Relaxed structures from a DFT study of W on Mo's site at the 1/2⟨111⟩ screw dislocation in Mo (Im-3m)

They can include metastable forms and reference structures, such as a clean host or a free molecule. Learned potentials proposed many of the starting structures, and made any amorphous part.

The defect in the dipole's cell (Mo692W), relaxed in PBEsol with the first 510 atoms held:
693
Lattice="26.8772 -24.396 1.3538 26.8772 24.396 -1.3538 0 0 8.1315" pbc="T T T"
Mo 27.551 21.079 -1.038
Mo 37.763 12.198 -0.619
Mo 14.741 12.197 -0.55
Mo 18.612 9.994 -0.378
Mo 18.611 14.401 -0.379
Mo 33.944 14.419 -0.445
Mo 18.619 5.584 -0.28
Mo 22.465 7.778 -0.258
Mo 30.125 7.75 -0.296
Mo 26.304 9.98 -0.275
Mo 22.466 12.197 -0.3
Mo 30.128 12.197 -0.337
Mo 26.304 14.414 -0.275
Mo 22.464 16.616 -0.258
Mo 30.125 16.645 -0.294
Mo 26.291 5.543 -0.197
Mo 26.291 18.851 -0.195
Mo 30.104 21.093 -0.162
Mo 18.591 1.157 -0.052
Mo 9.552 3.385 -0.087
Mo 22.445 3.35 -0.132
Mo 26.25 1.105 -0.048
Mo 26.25 23.29 -0.046
Mo 9.573 7.785 0.066
Mo 18.54 -3.298 0.217
Mo 14.756 -1.093 0.219
Mo 13.46 5.582 0.335
Mo 13.452 9.99 0.295
Mo 36.489 14.414 0.348
Mo 4.481 -1.073 0.375
Mo 50.574 -1.123 0.409
Mo 14.707 -5.544 0.492
Mo 8.275 1.167 0.533
Mo 17.328 7.789 0.514
Mo 17.321 12.197 0.467
Mo 32.672 12.197 0.495
Mo 32.671 16.646 0.538
Mo 37.745 -9.991 0.606
Mo 4.43 3.369 0.609
Mo 21.183 9.991 0.593
Mo 28.854 9.975 0.601
Mo 25.027 12.197 0.622
Mo 21.183 14.403 0.593
Mo 28.854 14.42 0.602
Mo 10.887 -7.77 0.749
Mo 13.476 1.164 0.683
Mo 17.332 3.379 0.684
Mo 28.844 5.531 0.683
Mo 21.181 5.573 0.682
Mo 25.023 7.767 0.661
Mo 25.022 16.627 0.661
Mo 21.18 18.821 0.681
Mo 28.843 18.864 0.685
Mo 10.882 -3.336 0.824
Mo 24.998 3.333 0.777
Mo 8.274 5.585 0.841
Mo 24.997 21.062 0.779
Mo 24.946 -1.106 0.948
Mo 21.143 1.14 0.86
Mo 7.066 -5.528 0.996
Mo 28.752 -3.35 1.032
Mo 17.288 -1.068 1.019
Mo 24.905 -18.852 1.096
Mo 24.905 -5.544 1.097
Mo 21.092 -3.304 1.065
Mo 12.16 3.405 1.129
Mo 12.16 7.783 1.13
Mo 32.578 -18.811 1.182
Mo 21.071 -16.646 1.194
Mo 28.732 -16.617 1.158
Mo 24.893 -14.415 1.175
Mo 21.069 -12.198 1.237
Mo 28.731 -12.198 1.2
Mo 24.893 -9.98 1.175
Mo 21.071 -7.75 1.196
Mo 28.732 -7.779 1.159
Mo 49.321 -3.351 1.222
Mo 7.031 -1.067 1.238
Mo 32.585 -14.402 1.279
Mo 17.252 -9.977 1.346
Mo 32.585 -9.994 1.279
Mo 17.254 -5.528 1.26
Mo 16.033 9.992 1.327
Mo 35.216 12.198 1.302
Mo 16.033 14.403 1.326
Mo 35.217 16.638 1.335
Mo 36.455 -12.198 1.45
Mo 13.438 -3.337 1.432
Mo 3.176 1.141 1.397
Mo 16.046 5.584 1.418
Mo 31.4 9.973 1.448
Mo 31.4 14.422 1.449
Mo 13.434 -12.198 1.52
Mo 13.433 -7.771 1.506
Mo 19.9 7.787 1.502
Mo 23.747 9.985 1.53
Mo 19.897 12.197 1.456
Mo 27.58 12.197 1.513
Mo 23.747 14.409 1.53
Mo 19.899 16.607 1.502
Mo 31.394 18.871 1.538
Mo 40.328 -9.991 1.648
Mo 10.846 1.166 1.581
Mo 6.988 3.379 1.576
Mo 19.891 3.368 1.649
Mo 23.737 5.558 1.61
Mo 27.576 7.757 1.552
Mo 27.576 16.637 1.553
Mo 23.736 18.836 1.611
Mo 16.045 1.166 1.726
Mo 27.551 3.316 1.671
Mo 27.551 21.079 1.672
Mo 27.5 -23.273 1.845
Mo 9.613 -5.544 1.763
Mo 27.5 -1.123 1.845
Mo 23.697 1.122 1.766
Mo 23.645 -21.079 1.938
Mo 23.645 -3.317 1.94
Mo 19.838 -1.074 1.882
Mo 10.861 5.582 1.923
Mo 27.46 -18.837 2
Mo 27.46 -5.559 2.001
Mo 5.78 -3.297 2.04
Mo 9.564 -1.092 2.039
Mo 23.621 -16.638 2.058
Mo 31.297 -16.608 2.109
Mo 27.449 -14.409 2.081
Mo 23.616 -12.198 2.098
Mo 27.449 -9.986 2.081
Mo 23.62 -7.758 2.059
Mo 31.297 -7.788 2.109
Mo 19.802 -5.525 2.075
Mo 15.989 -3.308 2.129
Mo 37.763 12.198 2.091
Mo 19.796 -14.423 2.162
Mo 31.3 -12.198 2.155
Mo 19.796 -9.974 2.163
Mo 1.927 -1.089 2.201
Mo 14.747 7.785 2.193
Mo 14.741 12.197 2.161
Mo 35.164 -14.403 2.285
Mo 15.981 -12.198 2.309
Mo 35.163 -9.993 2.284
Mo 15.98 -7.759 2.277
Mo 51.823 1.105 2.303
Mo 5.729 1.157 2.31
Mo 14.768 3.384 2.347
Mo 18.612 9.994 2.332
Mo 18.611 14.401 2.332
Mo 33.944 14.419 2.266
Mo 18.619 5.584 2.431
Mo 30.125 7.75 2.415
Mo 26.304 9.98 2.436
Mo 22.466 12.197 2.411
Mo 30.128 12.197 2.373
Mo 26.304 14.414 2.436
Mo 30.125 16.645 2.417
Mo 39.037 -12.198 2.483
Mo 12.16 -9.986 2.483
Mo 12.16 -5.555 2.483
Mo 12.159 -1.109 2.486
Mo 26.291 5.543 2.514
Mo 22.465 7.778 2.452
Mo 22.464 16.616 2.452
Mo 26.291 18.851 2.515
Mo 30.104 21.093 2.549
Mo 9.552 3.385 2.624
Mo 22.445 3.35 2.579
Mo 26.25 1.105 2.663
Mo 18.591 1.157 2.659
Mo 26.25 23.29 2.665
Mo 26.199 -21.062 2.832
Mo 8.331 -3.307 2.838
Mo 26.198 -3.333 2.834
Mo 22.392 -1.089 2.766
Mo 9.573 7.785 2.777
Mo 22.353 -18.865 2.926
Mo 30.016 -18.822 2.929
Mo 26.174 -16.628 2.949
Mo 26.174 -7.768 2.95
Mo 30.016 -5.574 2.929
Mo 22.352 -5.531 2.928
Mo 18.54 -3.298 2.928
Mo 14.756 -1.093 2.93
Mo 22.342 -14.42 3.009
Mo 30.013 -14.404 3.018
Mo 26.17 -12.198 2.989
Mo 22.342 -9.975 3.01
Mo 30.013 -9.992 3.018
Mo 13.46 5.582 3.046
Mo 13.452 9.99 3.005
Mo 33.869 -16.606 3.099
Mo 18.525 -12.198 3.116
Mo 33.875 -12.198 3.144
Mo 18.525 -7.75 3.074
Mo 4.481 -1.073 3.086
Mo 50.574 -1.123 3.12
Mo 36.489 14.414 3.059
Mo 14.707 -5.544 3.203
Mo 8.275 1.167 3.243
Mo 17.328 7.789 3.224
Mo 17.321 12.197 3.178
Mo 32.672 12.197 3.205
Mo 32.671 16.646 3.249
Mo 37.745 -14.406 3.317
Mo 14.708 -9.982 3.263
Mo 37.745 -9.991 3.316
Mo 4.43 3.369 3.32
Mo 21.183 9.991 3.303
Mo 28.854 9.975 3.312
Mo 25.027 12.197 3.332
Mo 21.183 14.403 3.303
Mo 28.854 14.42 3.313
Mo 13.476 1.164 3.394
Mo 17.332 3.379 3.394
Mo 28.844 5.531 3.393
Mo 21.181 5.573 3.393
Mo 25.023 7.767 3.371
Mo 25.022 16.627 3.372
Mo 21.18 18.821 3.392
Mo 28.844 18.864 3.396
Mo 10.887 -7.77 3.459
Mo 10.882 -3.336 3.535
Mo 24.998 3.333 3.488
Mo 24.997 21.062 3.489
Mo 21.143 1.14 3.571
Mo 8.274 5.585 3.552
Mo 28.753 -21.045 3.743
Mo 7.066 -5.528 3.707
Mo 28.752 -3.35 3.743
Mo 17.288 -1.068 3.73
Mo 24.946 -1.106 3.658
Mo 24.905 -18.852 3.806
Mo 24.905 -5.544 3.808
Mo 21.092 -3.304 3.775
Mo 12.16 3.405 3.839
Mo 12.16 7.783 3.84
Mo 32.578 -18.811 3.893
Mo 21.071 -16.646 3.905
Mo 28.732 -16.617 3.869
Mo 24.893 -14.415 3.885
Mo 21.069 -12.198 3.948
Mo 28.731 -12.198 3.911
Mo 24.893 -9.98 3.886
Mo 21.071 -7.75 3.906
Mo 28.732 -7.779 3.869
Mo 49.321 -3.351 3.932
Mo 7.031 -1.067 3.949
Mo 32.585 -14.402 3.989
Mo 32.585 -9.994 3.989
Mo 17.254 -5.528 3.97
Mo 16.033 9.992 4.037
Mo 35.216 12.198 4.013
Mo 16.033 14.403 4.036
Mo 35.217 16.638 4.045
Mo 17.253 -9.977 4.056
Mo 13.438 -3.337 4.143
Mo 3.176 1.141 4.108
Mo 16.046 5.584 4.129
Mo 13.434 -12.198 4.23
Mo 36.455 -12.198 4.161
Mo 13.433 -7.771 4.217
Mo 19.9 7.787 4.213
Mo 23.747 9.985 4.24
Mo 31.4 9.973 4.158
Mo 19.897 12.197 4.166
Mo 27.58 12.197 4.223
Mo 23.747 14.409 4.24
Mo 31.4 14.422 4.159
Mo 19.899 16.607 4.212
Mo 31.394 18.871 4.248
Mo 10.846 1.166 4.292
Mo 6.988 3.379 4.286
Mo 23.737 5.558 4.321
Mo 27.576 7.757 4.262
Mo 27.576 16.637 4.264
Mo 23.736 18.836 4.321
Mo 40.328 -9.991 4.359
Mo 16.045 1.166 4.437
Mo 27.551 3.316 4.381
Mo 19.891 3.368 4.359
Mo 27.551 21.079 4.383
Mo 9.613 -5.544 4.473
Mo 23.697 1.122 4.476
Mo 27.5 -23.273 4.556
Mo 23.645 -21.079 4.649
Mo 19.838 -1.074 4.593
Mo 27.5 -1.123 4.556
Mo 10.861 5.582 4.634
Mo 27.46 -18.837 4.71
Mo 27.46 -5.559 4.711
Mo 23.645 -3.317 4.651
Mo 9.564 -1.092 4.749
Mo 23.621 -16.638 4.768
Mo 31.297 -16.608 4.82
Mo 27.449 -14.409 4.792
Mo 23.616 -12.198 4.809
Mo 27.449 -9.986 4.792
Mo 23.62 -7.758 4.77
Mo 31.297 -7.788 4.819
Mo 19.802 -5.525 4.785
Mo 5.78 -3.298 4.751
Mo 15.989 -3.308 4.839
Mo 37.763 12.198 4.802
Mo 19.796 -14.423 4.873
Mo 31.3 -12.198 4.865
Mo 19.796 -9.974 4.874
Mo 1.927 -1.089 4.911
Mo 14.747 7.785 4.903
Mo 14.741 12.197 4.871
Mo 35.164 -14.403 4.996
Mo 15.981 -12.198 5.019
Mo 35.163 -9.993 4.995
Mo 15.98 -7.759 4.987
Mo 51.823 1.105 5.013
Mo 5.729 1.157 5.021
Mo 18.612 9.994 5.043
Mo 18.611 14.401 5.042
Mo 33.944 14.419 4.976
Mo 14.768 3.384 5.058
Mo 18.619 5.584 5.141
Mo 30.125 7.75 5.125
Mo 26.304 9.98 5.146
Mo 22.466 12.197 5.121
Mo 30.128 12.197 5.084
Mo 26.304 14.414 5.146
Mo 30.125 16.645 5.127
Mo 39.037 -12.198 5.193
Mo 12.16 -9.986 5.193
Mo 12.16 -5.555 5.193
Mo 12.159 -1.109 5.196
Mo 26.291 5.543 5.224
Mo 22.465 7.778 5.163
Mo 22.464 16.616 5.163
Mo 26.291 18.851 5.226
Mo 9.552 3.385 5.334
Mo 22.445 3.35 5.289
Mo 30.104 21.093 5.259
Mo 26.25 1.105 5.373
Mo 18.591 1.157 5.369
Mo 26.25 23.29 5.375
Mo 26.199 -21.062 5.543
Mo 8.331 -3.307 5.549
Mo 26.198 -3.333 5.544
Mo 22.392 -1.089 5.476
Mo 9.573 7.785 5.487
Mo 22.353 -18.865 5.636
Mo 30.016 -18.822 5.64
Mo 30.016 -5.574 5.639
Mo 22.352 -5.531 5.639
Mo 18.54 -3.298 5.638
Mo 14.756 -1.093 5.64
Mo 26.174 -16.628 5.66
Mo 22.342 -14.42 5.719
Mo 30.013 -14.404 5.729
Mo 26.17 -12.198 5.7
Mo 22.342 -9.975 5.72
Mo 30.013 -9.992 5.729
Mo 26.174 -7.768 5.661
Mo 13.452 9.99 5.716
Mo 33.869 -16.606 5.809
Mo 18.525 -12.198 5.827
Mo 18.525 -7.75 5.785
Mo 4.481 -1.073 5.796
Mo 50.574 -1.123 5.83
Mo 13.46 5.582 5.756
Mo 36.489 14.414 5.769
Mo 33.875 -12.198 5.854
Mo 14.707 -5.544 5.913
Mo 17.328 7.789 5.935
Mo 17.321 12.197 5.888
Mo 32.672 12.197 5.916
Mo 37.745 -14.406 6.027
Mo 14.708 -9.982 5.973
Mo 37.745 -9.991 6.027
Mo 8.275 1.167 5.954
Mo 4.43 3.369 6.03
Mo 21.183 9.991 6.014
Mo 28.854 9.975 6.022
Mo 25.027 12.197 6.043
Mo 21.183 14.403 6.014
Mo 28.854 14.42 6.024
Mo 32.671 16.646 5.96
Mo 13.476 1.164 6.105
Mo 17.332 3.379 6.105
Mo 28.844 5.531 6.104
Mo 21.181 5.573 6.103
Mo 25.023 7.767 6.082
Mo 25.022 16.627 6.083
Mo 21.18 18.821 6.103
Mo 28.844 18.864 6.107
Mo 10.887 -7.77 6.17
Mo 10.882 -3.336 6.245
Mo 24.998 3.333 6.198
Mo 24.997 21.062 6.2
Mo 21.143 1.14 6.281
Mo 8.274 5.585 6.262
Mo 7.066 -5.528 6.417
Mo 17.288 -1.068 6.44
Mo 24.946 -1.106 6.369
Mo 28.753 -21.045 6.454
Mo 24.905 -18.852 6.517
Mo 24.905 -5.544 6.518
Mo 28.752 -3.35 6.453
Mo 21.092 -3.304 6.486
Mo 32.578 -18.811 6.603
Mo 21.071 -16.646 6.615
Mo 28.732 -16.617 6.579
Mo 24.893 -14.415 6.596
Mo 28.731 -12.198 6.621
Mo 24.893 -9.98 6.596
Mo 21.071 -7.75 6.617
Mo 28.732 -7.779 6.58
Mo 49.321 -3.351 6.643
Mo 12.16 3.405 6.55
Mo 12.16 7.783 6.551
Mo 32.585 -14.402 6.7
Mo 21.069 -12.198 6.658
Mo 32.585 -9.994 6.7
Mo 17.254 -5.528 6.681
Mo 7.031 -1.067 6.659
Mo 16.033 9.992 6.748
Mo 35.216 12.198 6.724
Mo 16.033 14.403 6.747
Mo 17.253 -9.977 6.767
Mo 3.176 1.141 6.819
Mo 16.046 5.584 6.839
Mo 35.217 16.638 6.756
Mo 13.434 -12.198 6.941
Mo 36.455 -12.198 6.871
Mo 13.433 -7.771 6.927
Mo 13.438 -3.337 6.854
Mo 19.9 7.787 6.924
Mo 31.4 9.973 6.869
Mo 19.897 12.197 6.877
Mo 27.58 12.197 6.934
Mo 31.4 14.422 6.87
Mo 19.899 16.607 6.923
Mo 10.846 1.166 7.003
Mo 6.988 3.379 6.997
Mo 23.737 5.558 7.032
Mo 27.576 7.757 6.973
Mo 23.747 9.985 6.951
Mo 23.747 14.409 6.951
Mo 27.576 16.637 6.974
Mo 23.736 18.836 7.032
Mo 31.394 18.871 6.959
Mo 40.328 -9.991 7.069
Mo 16.045 1.166 7.148
Mo 27.551 3.316 7.092
Mo 19.891 3.368 7.07
Mo 9.613 -5.544 7.184
Mo 23.697 1.122 7.187
Mo 27.5 -23.273 7.266
Mo 19.838 -1.074 7.304
Mo 27.5 -1.123 7.266
Mo 10.861 5.582 7.345
Mo 23.645 -21.079 7.359
Mo 27.46 -18.837 7.421
Mo 27.46 -5.559 7.421
Mo 23.645 -3.317 7.361
Mo 23.621 -16.638 7.479
Mo 31.297 -16.608 7.53
Mo 27.449 -14.409 7.502
Mo 23.616 -12.198 7.519
Mo 27.449 -9.986 7.502
Mo 23.62 -7.758 7.48
Mo 31.297 -7.788 7.529
Mo 19.802 -5.525 7.496
Mo 5.78 -3.297 7.462
Mo 15.989 -3.308 7.55
Mo 9.564 -1.092 7.46
Mo 19.796 -14.423 7.583
Mo 31.3 -12.198 7.575
Mo 19.796 -9.974 7.584
Mo 1.927 -1.089 7.622
Mo 14.747 7.785 7.614
Mo 35.164 -14.403 7.705
Mo 15.981 -12.198 7.729
Mo 35.163 -9.993 7.705
Mo 15.98 -7.759 7.698
Mo 51.823 1.105 7.724
Mo 5.729 1.157 7.732
Mo 14.768 3.384 7.769
Mo 39.037 -12.198 7.903
Mo 12.16 -9.986 7.904
Mo 12.16 -5.555 7.904
Mo 12.159 -1.109 7.907
Mo 22.392 -1.089 8.187
Mo 26.199 -21.062 8.253
Mo 22.353 -18.865 8.346
Mo 30.016 -5.574 8.349
Mo 22.352 -5.531 8.349
Mo 8.33 -3.307 8.26
Mo 26.198 -3.333 8.254
Mo 30.016 -18.822 8.35
Mo 26.174 -16.628 8.37
Mo 22.342 -14.42 8.429
Mo 30.013 -14.404 8.439
Mo 26.17 -12.198 8.41
Mo 22.342 -9.975 8.43
Mo 30.013 -9.992 8.439
Mo 26.174 -7.768 8.371
Mo 33.869 -16.606 8.519
Mo 18.525 -12.198 8.537
Mo 18.525 -7.75 8.495
Mo 33.875 -12.198 8.564
Mo 37.745 -14.406 8.737
Mo 14.708 -9.982 8.684
Mo 28.753 -21.045 9.164
Mo 33.944 9.977 -0.445
Mo 30.104 3.304 -0.165
Mo 44.131 5.528 -0.095
Mo 40.316 3.334 0.077
Mo 33.864 -3.38 0.215
Mo 37.718 -1.165 0.206
Mo 40.31 7.769 0.152
Mo 46.767 -3.37 0.291
Mo 36.489 9.981 0.348
Mo 42.923 -1.169 0.368
Mo 36.49 5.544 0.407
Mo 46.716 1.072 0.525
Mo 32.672 7.75 0.537
Mo 37.737 -5.582 0.564
Mo 36.434 1.093 0.673
Mo 32.655 3.298 0.682
Mo 46.68 5.525 0.719
Mo 41.624 -7.786 0.834
Mo 28.804 1.088 0.845
Mo 42.869 3.308 0.774
Mo 42.857 7.757 0.922
Mo 41.646 -3.387 0.988
Mo 32.605 -1.158 0.95
Mo 45.495 -5.586 1.072
W 39.037 1.107 1.125
Mo 39.036 5.555 1.128
Mo 39.037 9.986 1.128
Mo 32.578 -5.585 1.179
Mo 17.253 -14.42 1.345
Mo 36.428 -3.386 1.261
Mo 45.469 -1.158 1.302
Mo 35.217 7.758 1.334
Mo 36.45 -7.785 1.418
Mo 49.27 1.088 1.41
Mo 35.205 3.309 1.48
Mo 31.394 5.525 1.535
Mo 41.64 1.092 1.579
Mo 45.419 3.297 1.572
Mo 40.336 -5.583 1.688
Mo 31.358 1.073 1.728
Mo 41.584 5.544 1.849
Mo 44.204 -7.79 1.866
Mo 35.15 -1.168 1.882
Mo 41.585 9.981 1.909
Mo 31.306 -3.369 1.961
Mo 44.209 -3.38 2.036
Mo 40.352 -1.169 2.036
Mo 37.764 7.77 2.104
Mo 35.151 -5.585 2.192
Mo 48.021 -1.142 2.214
Mo 37.758 3.336 2.176
Mo 33.944 9.977 2.265
Mo 44.169 1.067 2.375
Mo 47.97 3.303 2.419
Mo 33.943 5.528 2.351
Mo 39.037 -7.784 2.481
Mo 39.035 -3.407 2.483
Mo 30.104 3.304 2.546
Mo 33.907 1.067 2.589
Mo 44.131 5.527 2.615
Mo 42.923 -5.586 2.77
Mo 30.054 -1.141 2.75
Mo 40.316 3.334 2.786
Mo 33.864 -3.38 2.925
Mo 37.718 -1.155 2.91
Mo 40.31 7.769 2.862
Mo 46.767 -3.37 3.002
Mo 18.525 -16.646 3.073
Mo 33.869 -7.79 3.097
Mo 42.924 -1.169 3.081
Mo 36.49 5.543 3.118
Mo 36.489 9.982 3.059
Mo 46.716 1.072 3.237
Mo 32.672 7.75 3.247
Mo 37.737 -5.582 3.275
Mo 36.442 1.095 3.388
Mo 32.656 3.298 3.392
Mo 46.68 5.525 3.43
Mo 41.624 -7.786 3.545
Mo 42.867 3.308 3.485
Mo 28.804 1.088 3.555
Mo 42.857 7.758 3.633
Mo 41.645 -3.386 3.698
Mo 32.605 -1.158 3.661
Mo 45.495 -5.585 3.783
Mo 39.042 1.108 3.836
Mo 39.037 5.555 3.839
Mo 39.037 9.986 3.839
Mo 32.578 -5.585 3.89
Mo 36.429 -3.383 3.971
Mo 45.468 -1.159 4.012
Mo 35.217 7.759 4.045
Mo 17.253 -14.42 4.055
Mo 36.45 -7.785 4.129
Mo 49.27 1.088 4.12
Mo 35.207 3.309 4.19
Mo 31.394 5.525 4.246
Mo 41.637 1.091 4.288
Mo 45.418 3.297 4.282
Mo 40.336 -5.582 4.398
Mo 31.358 1.073 4.438
Mo 44.204 -7.79 4.577
Mo 35.152 -1.166 4.591
Mo 41.583 5.543 4.559
Mo 41.585 9.981 4.619
Mo 31.306 -3.369 4.672
Mo 44.209 -3.38 4.747
Mo 40.351 -1.166 4.747
Mo 37.764 7.77 4.815
Mo 35.15 -5.585 4.902
Mo 48.021 -1.142 4.925
Mo 37.759 3.336 4.888
Mo 33.944 9.977 4.976
Mo 44.166 1.067 5.086
Mo 47.97 3.303 5.13
Mo 33.943 5.527 5.061
Mo 39.037 -7.784 5.192
Mo 39.037 -3.406 5.194
Mo 33.908 1.068 5.298
Mo 30.104 3.304 5.256
Mo 44.131 5.527 5.326
Mo 42.923 -5.586 5.48
Mo 30.053 -1.141 5.461
Mo 40.315 3.336 5.497
Mo 33.864 -3.38 5.636
Mo 37.72 -1.162 5.626
Mo 40.31 7.769 5.573
Mo 46.767 -3.369 5.712
Mo 18.525 -16.646 5.783
Mo 33.869 -7.79 5.807
Mo 42.922 -1.168 5.791
Mo 36.49 5.544 5.829
Mo 36.489 9.982 5.769
Mo 46.716 1.072 5.947
Mo 37.737 -5.582 5.986
Mo 32.672 7.75 5.958
Mo 36.437 1.093 6.095
Mo 32.656 3.298 6.103
Mo 46.68 5.525 6.14
Mo 42.867 3.308 6.195
Mo 41.624 -7.786 6.255
Mo 28.804 1.088 6.266
Mo 42.857 7.758 6.343
Mo 41.644 -3.384 6.409
Mo 32.606 -1.158 6.371
Mo 45.495 -5.586 6.493
Mo 39.033 1.107 6.545
Mo 39.036 5.554 6.549
Mo 39.037 9.986 6.549
Mo 32.578 -5.585 6.6
Mo 36.429 -3.385 6.682
Mo 45.468 -1.158 6.723
Mo 17.253 -14.42 6.766
Mo 36.45 -7.785 6.839
Mo 49.27 1.088 6.831
Mo 35.217 7.758 6.755
Mo 35.206 3.309 6.901
Mo 41.632 1.093 6.996
Mo 45.418 3.297 6.993
Mo 31.394 5.525 6.956
Mo 40.336 -5.583 7.109
Mo 31.358 1.073 7.148
Mo 44.204 -7.79 7.287
Mo 35.15 -1.168 7.301
Mo 41.583 5.543 7.269
Mo 41.585 9.981 7.33
Mo 31.306 -3.369 7.382
Mo 44.209 -3.38 7.457
Mo 40.352 -1.16 7.462
Mo 37.764 7.77 7.526
Mo 35.15 -5.586 7.613
Mo 48.021 -1.142 7.635
Mo 37.759 3.335 7.599
Mo 44.167 1.067 7.796
Mo 47.97 3.303 7.84
Mo 33.943 5.528 7.771
Mo 39.037 -7.784 7.902
Mo 39.039 -3.406 7.903
Mo 33.905 1.068 8.009
Mo 42.923 -5.586 8.191
Mo 30.054 -1.141 8.171
Mo 18.525 -16.647 8.494
Mo 33.869 -7.79 8.518
